Relaxed structures from a DFT study of a proton bound to N at the 180° domain wall on (10-10) in wurtzite AlN

They can include metastable forms and reference structures, such as a clean host or a free molecule. Learned potentials proposed many of the starting structures, and made any amorphous part.

The defect with the wall at one place (Al216HN216, charge +1), relaxed in r2SCAN+rVV10:
433
Lattice="14.9181 0 0 0 12.4148 0 -0.0006 1.5534 24.2525" pbc="T T T"
N 2.709 2.243 0.937
Al 4.63 2.243 0.946
N 7.682 2.243 0.938
Al 9.602 2.243 0.947
N 12.655 2.243 0.938
Al 14.575 2.243 0.947
N 2.709 5.347 0.938
Al 4.63 5.347 0.946
N 7.682 5.347 0.938
Al 9.602 5.347 0.946
N 12.655 5.347 0.939
Al 14.575 5.348 0.947
N 2.709 8.451 0.937
Al 4.63 8.451 0.945
N 7.682 8.45 0.938
Al 9.602 8.451 0.946
N 12.655 8.451 0.938
Al 14.575 8.451 0.946
N 2.709 11.554 0.937
Al 4.63 11.554 0.946
N 7.682 11.554 0.938
Al 9.602 11.554 0.946
N 12.655 11.554 0.938
Al 14.575 11.554 0.946
N 0.24 0.691 1.812
Al 2.128 0.691 1.802
N 5.212 0.691 1.812
Al 7.1 0.691 1.802
N 10.185 0.691 1.812
Al 12.073 0.691 1.802
N 0.24 3.795 1.812
Al 2.128 3.795 1.802
N 5.212 3.795 1.812
Al 7.1 3.795 1.802
N 10.185 3.795 1.812
Al 12.073 3.795 1.802
N 0.24 6.9 1.812
Al 2.128 6.899 1.802
N 5.212 6.899 1.812
Al 7.1 6.899 1.802
N 10.185 6.899 1.813
Al 12.072 6.899 1.802
N 0.24 10.003 1.812
Al 2.128 10.002 1.802
N 5.212 10.002 1.812
Al 7.1 10.002 1.802
N 10.185 10.002 1.812
Al 12.073 10.002 1.802
N 2.719 0.69 3.601
Al 4.615 0.69 3.608
N 7.691 0.69 3.601
Al 9.588 0.691 3.608
N 12.665 0.69 3.601
Al 14.561 0.69 3.608
N 2.719 3.794 3.601
Al 4.615 3.794 3.608
N 7.691 3.794 3.601
Al 9.587 3.794 3.608
N 12.664 3.794 3.601
Al 14.561 3.794 3.608
N 2.719 6.897 3.601
Al 4.615 6.898 3.608
N 7.691 6.898 3.601
Al 9.587 6.898 3.608
N 12.664 6.898 3.601
Al 14.561 6.898 3.608
N 2.719 10.001 3.601
Al 4.615 10.001 3.609
N 7.691 10.001 3.601
Al 9.588 10.002 3.608
N 12.665 10.001 3.601
Al 14.561 10.001 3.608
N 0.233 2.242 4.497
Al 2.129 2.242 4.489
N 5.205 2.242 4.498
Al 7.101 2.242 4.489
N 10.178 2.242 4.497
Al 12.074 2.242 4.488
N 0.232 5.346 4.498
Al 2.129 5.346 4.489
N 5.204 5.346 4.498
Al 7.101 5.346 4.489
N 10.177 5.346 4.497
Al 12.074 5.346 4.488
N 0.233 8.449 4.498
Al 2.129 8.449 4.49
N 5.204 8.449 4.498
Al 7.101 8.449 4.489
N 10.178 8.45 4.497
Al 12.074 8.449 4.488
N 0.233 11.553 4.497
Al 2.129 11.553 4.489
N 5.205 11.553 4.498
Al 7.101 11.553 4.489
N 10.178 11.553 4.497
Al 12.074 11.553 4.488
N 2.725 2.241 6.287
Al 4.613 2.241 6.296
N 7.697 2.241 6.286
Al 9.585 2.242 6.295
N 12.671 2.241 6.286
Al 14.558 2.241 6.294
N 2.725 5.345 6.287
Al 4.613 5.345 6.296
N 7.697 5.345 6.286
Al 9.585 5.346 6.295
N 12.671 5.345 6.286
Al 14.558 5.345 6.295
N 2.725 8.447 6.288
Al 4.613 8.448 6.297
N 7.697 8.448 6.286
Al 9.585 8.449 6.295
N 12.671 8.448 6.285
Al 14.559 8.447 6.295
N 2.725 11.551 6.287
Al 4.613 11.552 6.296
N 7.697 11.552 6.286
Al 9.585 11.552 6.295
N 12.671 11.552 6.286
Al 14.559 11.551 6.294
Al 12.087 0.689 7.149
Al 12.087 3.793 7.149
N 0.222 0.689 7.158
Al 2.143 0.689 7.151
N 5.194 0.689 7.161
Al 7.115 0.689 7.151
N 10.167 0.69 7.159
N 0.222 3.793 7.16
Al 2.143 3.793 7.152
N 5.194 3.793 7.162
Al 7.114 3.793 7.152
N 10.167 3.793 7.159
N 0.221 6.895 7.165
Al 2.142 6.895 7.155
N 5.193 6.896 7.162
Al 7.114 6.897 7.153
N 10.167 6.897 7.159
Al 12.087 6.897 7.15
N 0.223 9.999 7.159
Al 2.143 9.999 7.152
N 5.194 10 7.161
Al 7.114 10 7.152
N 10.167 10.001 7.159
Al 12.087 10 7.15
Al 0.32 0.686 9.03
N 2.239 0.687 9.034
Al 5.296 0.688 9.036
N 7.214 0.688 9.033
Al 10.265 0.688 9.033
N 12.186 0.688 9.031
Al 0.32 3.792 9.033
N 2.239 3.791 9.035
Al 5.294 3.793 9.037
N 7.213 3.793 9.033
Al 10.264 3.794 9.033
N 12.185 3.793 9.032
Al 0.32 6.892 9.04
N 2.238 6.892 9.039
Al 5.292 6.895 9.038
N 7.212 6.896 9.034
Al 10.266 6.897 9.034
N 12.187 6.896 9.032
Al 0.32 9.993 9.031
N 2.239 9.996 9.035
Al 5.294 9.998 9.037
N 7.214 9.999 9.033
Al 10.265 9.998 9.034
N 12.186 9.998 9.032
Al 2.825 2.239 9.889
N 4.711 2.24 9.909
Al 7.796 2.241 9.891
N 9.684 2.241 9.904
Al 12.765 2.24 9.887
N 14.654 2.24 9.905
Al 2.821 5.34 9.898
N 4.708 5.342 9.912
Al 7.794 5.345 9.893
N 9.683 5.345 9.905
Al 12.766 5.345 9.89
N 14.655 5.338 9.917
Al 2.822 8.445 9.896
N 4.709 8.447 9.91
Al 7.795 8.447 9.894
N 9.684 8.448 9.907
Al 12.767 8.447 9.892
N 14.655 8.445 9.912
Al 2.825 11.548 9.889
Al 12.765 11.549 9.887
N 14.654 11.547 9.898
N 4.712 11.551 9.908
Al 7.797 11.55 9.891
N 9.685 11.551 9.905
Al 0.342 2.237 11.681
N 2.234 2.236 11.697
Al 5.316 2.242 11.697
N 7.208 2.242 11.695
Al 10.279 2.241 11.692
N 12.177 2.241 11.694
Al 0.335 5.338 11.704
N 2.227 5.334 11.707
Al 5.309 5.344 11.701
N 7.204 5.345 11.697
Al 10.281 5.349 11.693
N 12.179 5.346 11.693
Al 0.337 8.441 11.7
N 2.23 8.443 11.701
Al 5.311 8.446 11.7
N 7.206 8.448 11.697
Al 10.283 8.448 11.697
N 12.179 8.447 11.695
Al 0.341 11.534 11.674
N 2.234 11.549 11.695
Al 5.318 11.546 11.696
Al 10.281 11.55 11.693
N 7.21 11.55 11.695
N 12.179 11.551 11.693
Al 2.821 3.784 12.591
N 4.717 3.789 12.6
Al 7.793 3.795 12.583
N 9.691 3.795 12.584
Al 12.753 3.795 12.574
N 14.657 3.769 12.613
Al 2.819 6.892 12.591
N 4.716 6.894 12.595
Al 7.793 6.897 12.588
N 9.694 6.897 12.592
Al 12.763 6.898 12.587
N 14.663 6.887 12.599
Al 2.824 9.995 12.588
N 4.72 9.999 12.594
Al 7.796 9.999 12.587
N 9.695 10.001 12.591
Al 12.764 9.998 12.583
N 14.666 9.999 12.593
Al 2.847 13.099 12.569
N 4.734 13.102 12.591
Al 7.793 13.103 12.583
N 9.693 13.104 12.585
Al 12.758 13.102 12.575
N 14.663 13.095 12.563
Al 0.409 13.02 14.278
Al 0.335 3.811 14.376
N 2.209 3.769 14.4
Al 5.323 3.793 14.385
N 7.218 3.795 14.384
Al 10.255 3.814 14.372
N 12.164 3.821 14.369
Al 0.334 6.892 14.387
N 2.229 6.887 14.389
Al 5.309 6.896 14.384
N 7.206 6.899 14.384
Al 10.28 6.904 14.382
N 12.181 6.902 14.384
Al 0.336 9.989 14.382
N 2.232 10.001 14.386
Al 5.316 9.996 14.382
N 7.211 10.001 14.383
Al 10.28 9.999 14.381
N 12.183 10.003 14.381
N 2.26 13.101 14.375
Al 5.325 13.102 14.382
N 7.221 13.106 14.384
Al 10.264 13.096 14.373
N 12.172 13.109 14.376
Al 2.849 2.234 15.283
N 4.733 2.239 15.281
Al 7.804 2.243 15.279
N 9.714 2.247 15.277
N 14.622 2.154 15.329
Al 12.604 2.275 15.259
Al 2.824 5.341 15.286
N 4.718 5.339 15.279
N 14.659 5.32 15.291
Al 7.795 5.352 15.281
N 9.693 5.354 15.282
Al 12.755 5.36 15.284
Al 2.824 8.445 15.281
N 4.719 8.448 15.279
Al 7.797 8.45 15.279
N 14.665 8.445 15.283
N 9.696 8.452 15.28
Al 12.765 8.452 15.28
Al 2.844 11.541 15.282
Al 7.799 11.55 15.279
Al 12.755 11.549 15.273
N 4.732 11.552 15.279
N 9.698 11.552 15.28
N 14.669 11.574 15.272
H 14.322 1.303 15.838
Al 5.325 2.244 17.076
N 7.222 2.245 17.07
Al 10.264 2.248 17.086
N 2.262 2.252 17.079
N 12.173 2.253 17.07
N 2.236 5.348 17.075
Al 0.342 5.364 17.086
Al 5.317 5.351 17.073
N 7.211 5.351 17.071
Al 10.278 5.354 17.076
N 12.179 5.352 17.072
Al 0.338 8.456 17.076
N 2.234 8.453 17.071
Al 5.313 8.452 17.072
N 7.21 8.453 17.071
Al 10.282 8.454 17.074
N 12.182 8.457 17.07
Al 0.351 11.552 17.075
N 2.242 11.56 17.068
Al 5.321 11.552 17.074
N 7.215 11.556 17.071
Al 10.282 11.556 17.073
N 12.186 11.564 17.067
Al 0.413 2.297 17.201
N 14.669 13.127 17.949
Al 2.852 3.813 17.981
N 4.736 3.797 17.969
Al 7.797 3.801 17.972
N 9.695 3.802 17.971
Al 12.76 3.807 17.976
N 14.665 3.82 17.988
Al 2.827 6.905 17.971
N 4.723 6.9 17.966
Al 7.798 6.903 17.97
N 9.696 6.904 17.969
Al 12.765 6.907 17.972
N 14.665 6.907 17.969
Al 2.829 10.002 17.969
N 4.724 10.004 17.966
Al 7.8 10.003 17.969
N 9.698 10.006 17.967
Al 12.768 10.007 17.968
N 14.668 10.013 17.963
Al 2.846 13.1 17.976
N 4.734 13.107 17.967
Al 7.8 13.105 17.971
N 9.699 13.107 17.97
Al 12.755 13.112 17.976
Al 0.339 3.814 19.791
N 2.236 3.8 19.759
Al 5.316 3.798 19.769
N 7.212 3.798 19.761
Al 10.279 3.801 19.769
N 12.18 3.8 19.761
Al 0.336 6.908 19.768
N 2.234 6.902 19.758
Al 5.31 6.902 19.764
N 7.209 6.902 19.759
Al 10.28 6.904 19.766
N 12.18 6.904 19.759
Al 0.336 10.006 19.764
N 2.234 10.007 19.756
Al 5.311 10.005 19.763
N 7.209 10.005 19.758
Al 10.281 10.005 19.764
N 12.181 10.008 19.756
Al 0.335 13.107 19.772
N 2.233 13.11 19.754
Al 5.316 13.108 19.767
N 7.212 13.109 19.76
Al 10.279 13.109 19.769
N 12.182 13.112 19.759
Al 2.829 2.246 20.654
N 4.722 2.245 20.654
Al 7.801 2.246 20.655
N 9.696 2.247 20.656
Al 12.769 2.249 20.657
N 14.667 2.249 20.653
N 4.722 5.35 20.655
Al 2.829 5.354 20.656
Al 7.8 5.351 20.654
N 9.695 5.352 20.657
Al 12.768 5.355 20.657
N 14.664 5.359 20.663
Al 2.826 8.455 20.653
N 4.721 8.454 20.653
Al 7.799 8.454 20.653
N 9.694 8.455 20.655
Al 12.769 8.456 20.653
N 14.665 8.458 20.654
Al 2.827 11.556 20.653
N 4.721 11.558 20.653
Al 7.8 11.556 20.654
N 9.696 11.557 20.656
Al 12.768 11.557 20.654
N 14.665 11.559 20.651
N 2.225 2.246 22.442
N 7.199 2.245 22.444
N 12.172 2.247 22.444
N 7.199 5.35 22.444
N 2.225 5.35 22.444
N 12.171 5.351 22.445
N 2.225 8.454 22.442
N 7.198 8.453 22.443
N 12.171 8.455 22.443
N 2.225 11.558 22.441
N 7.199 11.557 22.443
N 12.171 11.558 22.443
Al 0.338 2.246 22.461
Al 5.312 2.245 22.458
Al 10.283 2.246 22.46
Al 0.338 5.354 22.465
Al 5.312 5.35 22.459
Al 10.282 5.351 22.46
Al 0.337 8.455 22.458
Al 5.311 8.453 22.456
Al 10.283 8.454 22.458
Al 0.337 11.558 22.457
Al 5.311 11.557 22.457
Al 10.283 11.557 22.459
Al 2.809 3.798 23.314
N 4.728 3.797 23.317
Al 7.781 3.798 23.315
N 9.701 3.798 23.319
Al 12.753 3.799 23.316
N 14.674 3.799 23.317
Al 2.809 6.903 23.315
N 4.728 6.902 23.317
Al 7.781 6.902 23.315
N 9.701 6.902 23.319
Al 12.753 6.903 23.316
N 14.673 6.905 23.32
Al 2.808 10.005 23.313
N 4.728 10.005 23.317
Al 7.781 10.005 23.314
N 9.701 10.005 23.318
Al 12.753 10.006 23.315
N 14.673 10.007 23.317
Al 2.809 13.108 23.314
N 4.728 13.108 23.317
Al 7.781 13.108 23.314
N 9.702 13.109 23.318
Al 12.753 13.109 23.315
N 14.673 13.109 23.317

The defect with the wall at one place (Al216HN216, charge +1), relaxed in r2SCAN+rVV10:
433
Lattice="14.9181 0 0 0 12.4148 0 -0.0006 1.5534 24.2525" pbc="T T T"
N 2.725 2.24 0.94
Al 4.646 2.242 0.942
N 7.699 2.24 0.942
Al 9.618 2.239 0.946
N 12.672 2.236 0.947
Al 14.591 2.236 0.947
N 2.725 5.342 0.939
Al 4.646 5.343 0.941
N 7.697 5.343 0.941
Al 9.616 5.342 0.944
N 12.671 5.34 0.942
Al 14.591 5.337 0.939
N 2.725 8.447 0.939
Al 4.646 8.448 0.94
N 7.696 8.448 0.941
Al 9.614 8.447 0.945
N 12.671 8.446 0.942
Al 14.591 8.446 0.938
N 12.672 11.55 0.943
N 2.726 11.552 0.94
Al 4.646 11.553 0.941
N 7.698 11.552 0.942
Al 9.617 11.552 0.945
Al 14.59 11.551 0.94
N 0.256 0.682 1.824
Al 2.145 0.689 1.797
N 5.228 0.69 1.813
Al 7.117 0.69 1.801
N 10.202 0.687 1.82
Al 12.089 0.685 1.806
N 0.255 3.788 1.819
Al 2.144 3.791 1.8
N 5.227 3.792 1.815
Al 7.116 3.792 1.802
N 10.201 3.791 1.818
Al 12.088 3.789 1.804
N 0.257 6.892 1.805
Al 2.146 6.894 1.795
N 5.226 6.896 1.813
Al 7.114 6.895 1.799
N 10.199 6.895 1.816
Al 12.085 6.893 1.796
N 0.257 9.999 1.812
Al 2.146 10 1.795
N 5.226 10 1.812
Al 7.115 10 1.798
N 10.199 9.999 1.817
Al 12.085 9.998 1.797
N 2.732 0.691 3.6
Al 4.631 0.694 3.601
N 7.707 0.689 3.604
Al 9.602 0.689 3.609
N 12.683 0.678 3.614
Al 14.576 0.683 3.611
N 2.732 3.792 3.603
Al 4.629 3.793 3.604
N 7.705 3.792 3.604
Al 9.6 3.79 3.608
N 12.68 3.788 3.609
Al 14.574 3.785 3.608
N 2.732 6.895 3.601
Al 4.63 6.894 3.601
N 7.7 6.895 3.603
Al 9.593 6.891 3.604
N 12.676 6.894 3.603
Al 14.57 6.878 3.581
N 2.734 10 3.601
Al 4.632 10.001 3.6
N 7.702 10.001 3.603
Al 9.594 10.002 3.605
N 12.677 9.995 3.605
Al 14.568 9.996 3.589
N 0.248 2.232 4.508
Al 2.148 2.242 4.495
N 5.218 2.241 4.5
Al 7.118 2.241 4.496
N 10.194 2.239 4.503
Al 12.091 2.236 4.499
N 0.245 5.343 4.501
Al 2.147 5.343 4.491
N 5.215 5.345 4.5
Al 7.115 5.343 4.495
N 10.19 5.343 4.502
Al 12.087 5.34 4.495
N 0.247 8.44 4.471
Al 2.153 8.446 4.483
N 5.218 8.448 4.494
Al 7.117 8.447 4.491
N 10.176 8.447 4.499
Al 12.063 8.443 4.477
N 0.254 11.529 4.52
N 10.193 11.549 4.509
Al 12.089 11.543 4.499
Al 2.158 11.555 4.482
N 5.22 11.554 4.493
Al 7.118 11.554 4.491
Al 14.5 8.364 6.186
N 2.73 2.247 6.292
Al 4.631 2.248 6.291
N 7.705 2.243 6.292
Al 9.602 2.24 6.292
N 12.682 2.231 6.298
Al 14.577 2.236 6.295
N 2.728 5.348 6.289
Al 4.631 5.344 6.289
N 7.699 5.345 6.291
Al 9.595 5.341 6.291
N 12.678 5.345 6.294
Al 14.574 5.333 6.29
Al 4.646 8.441 6.282
Al 9.586 8.446 6.291
N 12.65 8.445 6.283
N 2.738 8.454 6.285
N 7.69 8.451 6.292
N 12.702 11.527 6.308
N 2.747 11.58 6.277
Al 4.656 11.573 6.281
N 7.692 11.554 6.292
Al 9.588 11.552 6.293
Al 14.576 11.57 6.283
N 0.252 0.664 7.199
Al 2.156 0.705 7.193
N 5.218 0.699 7.191
Al 7.116 0.696 7.189
N 10.192 0.683 7.189
Al 12.087 0.685 7.194
N 0.246 3.79 7.192
Al 2.146 3.797 7.189
N 5.215 3.796 7.189
Al 7.114 3.794 7.188
N 10.19 3.792 7.189
Al 12.087 3.789 7.189
N 0.241 6.919 7.18
Al 2.156 6.894 7.181
N 5.212 6.896 7.189
Al 7.112 6.894 7.188
N 10.178 6.896 7.188
Al 12.066 6.884 7.191
N 0.288 9.914 7.238
Al 2.306 10.035 7.168
N 5.197 10.006 7.186
Al 7.106 10.002 7.188
N 10.177 9.999 7.19
Al 12.061 9.993 7.193
H 0.594 9.06 7.736
N 2.731 0.696 8.981
Al 4.633 0.698 8.986
N 7.699 0.694 8.98
Al 9.594 0.695 8.982
N 12.674 0.691 8.984
Al 14.569 0.708 8.995
N 2.729 3.8 8.98
Al 4.629 3.798 8.983
N 7.7 3.797 8.98
Al 9.598 3.796 8.982
N 12.676 3.797 8.98
Al 14.572 3.8 8.985
N 2.724 6.908 8.976
Al 4.629 6.899 8.983
N 7.695 6.899 8.98
Al 9.589 6.896 8.983
N 12.668 6.904 8.977
Al 14.559 6.896 8.985
N 2.737 10.012 8.98
Al 4.646 10.007 8.996
N 7.689 10.004 8.979
Al 9.585 10.003 8.985
N 12.649 10.01 8.988
Al 14.498 10.055 9.11
N 5.215 2.248 9.878
Al 7.113 2.247 9.879
N 10.188 2.244 9.876
Al 12.083 2.249 9.881
N 0.246 2.251 9.878
Al 2.145 2.251 9.881
Al 7.111 5.347 9.879
N 10.186 5.348 9.875
Al 12.081 5.346 9.879
N 0.243 5.357 9.872
Al 2.143 5.351 9.878
N 5.212 5.35 9.877
Al 7.111 8.449 9.881
Al 12.064 8.443 9.885
N 0.241 8.471 9.86
Al 2.155 8.455 9.886
N 5.211 8.451 9.879
N 10.177 8.451 9.876
N 0.245 11.579 9.898
Al 2.15 11.566 9.886
N 5.216 11.561 9.881
Al 7.114 11.56 9.881
N 10.174 11.556 9.878
Al 12.059 11.571 9.891
N 2.731 2.248 11.669
Al 4.631 2.248 11.676
N 7.702 2.245 11.668
Al 9.6 2.246 11.674
N 12.676 2.246 11.668
Al 14.575 2.251 11.678
Al 4.63 5.349 11.674
N 7.701 5.349 11.668
Al 9.6 5.348 11.673
Al 14.574 5.35 11.674
N 2.729 5.352 11.666
N 12.676 5.351 11.666
N 2.728 8.456 11.669
Al 4.631 8.453 11.679
N 7.698 8.453 11.669
Al 9.595 8.452 11.677
N 12.677 8.454 11.664
Al 14.575 8.451 11.683
N 2.73 11.559 11.671
Al 4.631 11.56 11.679
N 7.699 11.556 11.67
Al 9.594 11.557 11.679
N 12.674 11.558 11.669
Al 14.572 11.572 11.701
N 0.246 3.802 12.564
Al 2.141 3.8 12.563
N 5.216 3.799 12.566
Al 7.112 3.797 12.563
N 10.19 3.797 12.563
Al 12.084 3.799 12.563
N 0.246 6.903 12.561
Al 2.142 6.9 12.565
N 5.215 6.901 12.566
Al 7.11 6.899 12.563
N 10.189 6.901 12.563
Al 12.083 6.9 12.563
N 0.244 10.007 12.563
Al 2.141 10.008 12.567
N 5.214 10.005 12.566
Al 7.109 10.005 12.565
N 10.188 10.004 12.564
Al 12.081 10.005 12.565
N 0.247 13.118 12.573
Al 2.143 13.114 12.567
N 5.216 13.111 12.567
Al 7.111 13.11 12.564
N 10.188 13.108 12.565
Al 12.081 13.113 12.566
N 2.739 3.798 14.353
Al 4.628 3.798 14.368
N 7.712 3.797 14.353
Al 9.599 3.797 14.366
N 12.685 3.798 14.352
Al 14.573 3.799 14.368
N 2.739 6.902 14.353
Al 4.628 6.901 14.369
N 7.711 6.901 14.353
Al 9.599 6.9 14.367
N 12.686 6.901 14.351
Al 14.573 6.901 14.368
N 2.739 10.005 14.354
Al 4.627 10.005 14.37
N 7.711 10.004 14.353
Al 9.599 10.004 14.368
N 12.685 10.004 14.352
Al 14.572 10.005 14.371
N 2.74 13.109 14.356
Al 4.628 13.109 14.37
N 7.711 13.108 14.354
Al 9.599 13.109 14.368
N 12.685 13.109 14.354
Al 14.572 13.113 14.375
N 0.237 2.249 15.229
Al 2.158 2.247 15.226
N 5.209 2.246 15.229
Al 7.129 2.245 15.225
N 10.182 2.246 15.227
Al 12.101 2.247 15.225
Al 2.157 5.349 15.225
N 5.209 5.349 15.228
Al 7.129 5.348 15.224
N 10.182 5.349 15.226
Al 12.101 5.349 15.223
N 0.237 5.351 15.226
N 0.237 8.453 15.226
Al 2.157 8.453 15.225
N 5.209 8.453 15.228
Al 7.129 8.452 15.224
N 10.182 8.452 15.227
Al 12.101 8.452 15.224
N 0.237 11.557 15.227
Al 2.157 11.558 15.226
N 5.209 11.557 15.228
Al 7.129 11.556 15.225
N 10.182 11.556 15.227
Al 12.101 11.557 15.225
Al 0.336 2.246 17.11
N 2.256 2.245 17.101
Al 5.309 2.245 17.109
N 7.229 2.244 17.101
Al 10.281 2.245 17.108
N 12.201 2.245 17.1
Al 0.335 5.349 17.108
N 2.256 5.348 17.1
Al 5.308 5.348 17.108
N 7.228 5.348 17.1
Al 10.281 5.348 17.107
N 12.201 5.348 17.099
Al 0.335 8.452 17.108
N 2.255 8.452 17.1
Al 5.309 8.452 17.109
N 7.228 8.451 17.1
Al 10.28 8.451 17.108
N 12.201 8.451 17.099
Al 0.335 11.556 17.109
N 2.255 11.556 17.101
Al 5.309 11.556 17.109
N 7.229 11.555 17.1
Al 10.28 11.555 17.108
N 12.201 11.555 17.1
Al 2.838 3.797 17.964
N 4.725 3.796 17.974
Al 7.81 3.796 17.964
N 9.698 3.796 17.974
Al 12.783 3.796 17.964
N 14.671 3.797 17.974
Al 2.837 6.9 17.964
N 4.725 6.9 17.974
Al 7.81 6.899 17.964
N 9.698 6.9 17.974
Al 12.783 6.899 17.964
N 14.67 6.9 17.974
Al 2.837 10.004 17.964
N 4.725 10.004 17.974
Al 7.81 10.003 17.964
N 9.698 10.003 17.974
Al 12.782 10.003 17.963
N 14.67 10.003 17.974
Al 2.838 13.108 17.964
N 4.725 13.107 17.974
Al 7.811 13.107 17.964
N 9.698 13.107 17.974
Al 12.783 13.107 17.964
N 14.67 13.108 17.974
Al 0.35 3.796 19.77
N 2.246 3.796 19.762
Al 5.323 3.796 19.77
N 7.219 3.795 19.763
Al 10.295 3.795 19.77
N 12.191 3.795 19.762
Al 0.349 6.899 19.77
N 2.246 6.899 19.762
Al 5.323 6.899 19.77
N 7.219 6.899 19.762
Al 10.295 6.899 19.77
N 12.192 6.898 19.763
Al 0.349 10.003 19.77
N 2.246 10.003 19.763
Al 5.323 10.003 19.77
N 7.219 10.003 19.763
Al 10.295 10.002 19.77
N 12.191 10.002 19.762
Al 0.349 13.107 19.77
N 2.246 13.107 19.762
Al 5.323 13.107 19.77
N 7.219 13.106 19.763
Al 10.295 13.106 19.77
N 12.191 13.107 19.763
Al 2.837 2.244 20.649
Al 2.837 5.347 20.65
Al 2.836 8.451 20.65
Al 7.809 8.45 20.65
Al 12.781 8.45 20.65
Al 2.837 11.555 20.649
Al 7.809 11.554 20.65
Al 12.781 11.555 20.65
N 4.733 2.244 20.658
Al 7.81 2.244 20.65
N 9.706 2.243 20.66
Al 12.781 2.244 20.651
N 14.678 2.244 20.659
N 4.733 5.347 20.658
Al 7.81 5.347 20.65
N 9.706 5.347 20.659
Al 12.782 5.346 20.651
N 14.678 5.346 20.659
N 4.732 8.451 20.658
N 9.706 8.451 20.659
N 14.678 8.451 20.658
N 4.733 11.555 20.658
N 9.706 11.554 20.659
N 14.678 11.555 20.658
N 2.239 2.243 22.446
N 7.213 2.243 22.447
N 12.185 2.242 22.449
N 2.239 5.346 22.446
N 7.213 5.346 22.447
N 12.186 5.344 22.448
N 2.239 8.45 22.447
N 7.212 8.45 22.447
N 12.185 8.449 22.447
N 2.239 11.554 22.447
N 7.213 11.554 22.447
N 12.185 11.554 22.448
Al 0.352 2.243 22.456
Al 5.326 2.244 22.456
Al 10.297 2.243 22.457
Al 0.352 5.344 22.456
Al 5.326 5.347 22.456
Al 10.298 5.345 22.457
Al 0.351 8.449 22.455
Al 5.325 8.45 22.455
Al 10.297 8.45 22.457
Al 0.352 11.554 22.455
Al 5.325 11.554 22.455
Al 10.297 11.553 22.457
Al 2.823 3.795 23.311
N 4.743 3.795 23.32
Al 7.797 3.794 23.313
N 9.717 3.794 23.323
Al 12.768 3.793 23.316
N 14.689 3.793 23.325
Al 2.823 6.897 23.311
N 4.743 6.898 23.32
Al 7.796 6.898 23.312
N 9.716 6.898 23.322
Al 12.767 6.897 23.312
N 14.688 6.896 23.319
Al 2.823 10.002 23.31
N 4.743 10.002 23.319
Al 7.795 10.002 23.312
N 9.716 10.002 23.322
Al 12.767 10.001 23.311
N 14.688 10.002 23.319
Al 2.824 13.106 23.31
N 4.744 13.106 23.32
Al 7.796 13.106 23.312
N 9.717 13.105 23.323
Al 12.767 13.105 23.312
N 14.688 13.106 23.321
